Tetragonal CaRu2BGe2 from first principles

CaRu2BGe2 was modelled from SrRu2BGe2 (P4/mmm; itself a constructed crystal) by replacing Sr by Ca.

Method
The geometry is from PBEsol (420 eV cutoff) under symmetry constraints. Values from the machine-learned potential PET-OMAD-S follow a separate relaxation.

Computing times, on virtual CPUs of a shared Intel Xeon server
Method | k-points | One run
PBEsol | 9×9×7 | 37 s on 1 CPU
r2SCAN | 9×9×7 | 78 s on 1 CPU
HSE06 | 7×7×6 | 82 s on 4 CPUs
HISS | 7×7×6 | 87 s on 4 CPUs
PET-OMAD-S | n/a | under 1 s on 1 CPU
One run is the wall time to compute the 6-atom cell from scratch, at fixed geometry with those k-points, plus any analysis of its bands, orbitals and charges, which differs between methods.

The plasma energy is the unscreened one, from the bands' slopes on the Fermi surface, which was sampled on a fine grid of its own, and not on the k-mesh. It is not the plasmon's energy, which is shifted by transitions between bands. Among metals that have been measured, Drude fits to optical data mostly come within 10% of such values for simple and noble metals. They are up to about 40% lower for transition metals and their compounds, and lower still for strongly correlated ones. The mean over directions is a root mean square. The resistivity is only the part that phonons cause in a perfect, ordered crystal, by the Boltzmann equation with harmonic phonons and no thermal expansion. In tests, half of 74 compounds measured 1.1 to 2 times r2SCAN's value, or 1.2 to 2.1 times PBEsol's, in part from their defects. A quarter measured more, carbides often several times as much, and a few about a third less than was computed. The mean over directions is the inverse of the mean conductivity, and is near a polycrystal's value.

Structure
The crystal is tetragonal (P4/mmm). Its primitive cell in POSCAR format:
CaRu2BGe2
1.0
4.1275 0 0
0 4.1275 0
0 0 5.475
B Ge Ca Ru
1 2 1 2
Direct
0 0 0.5
0.5 0.5 0.2258
0.5 0.5 0.7742
0 0 0
0 0.5 0.5
0.5 0 0.5

Properties
Formation energy (eV/atom): PBEsol gives −0.470, PET-OMAD-S gives −0.504
Volume per atom (Å³): PBEsol gives 15.55, PET-OMAD-S gives 15.49
Resistivity from phonons at 300 K (mean over directions), in μΩ cm: PBEsol gives 40.3
Drude plasma energy (mean over directions), in eV: PBEsol gives 3.77

It has no band gap in PBEsol. It has none in HSE06 or HISS either.

Stability
At 0 K, PBEsol finds no imaginary vibration in a supercell of 108 atoms, though r2SCAN in a DFT program finds an imaginary vibration in a supercell of 648 atoms, which may only come from too few k-points.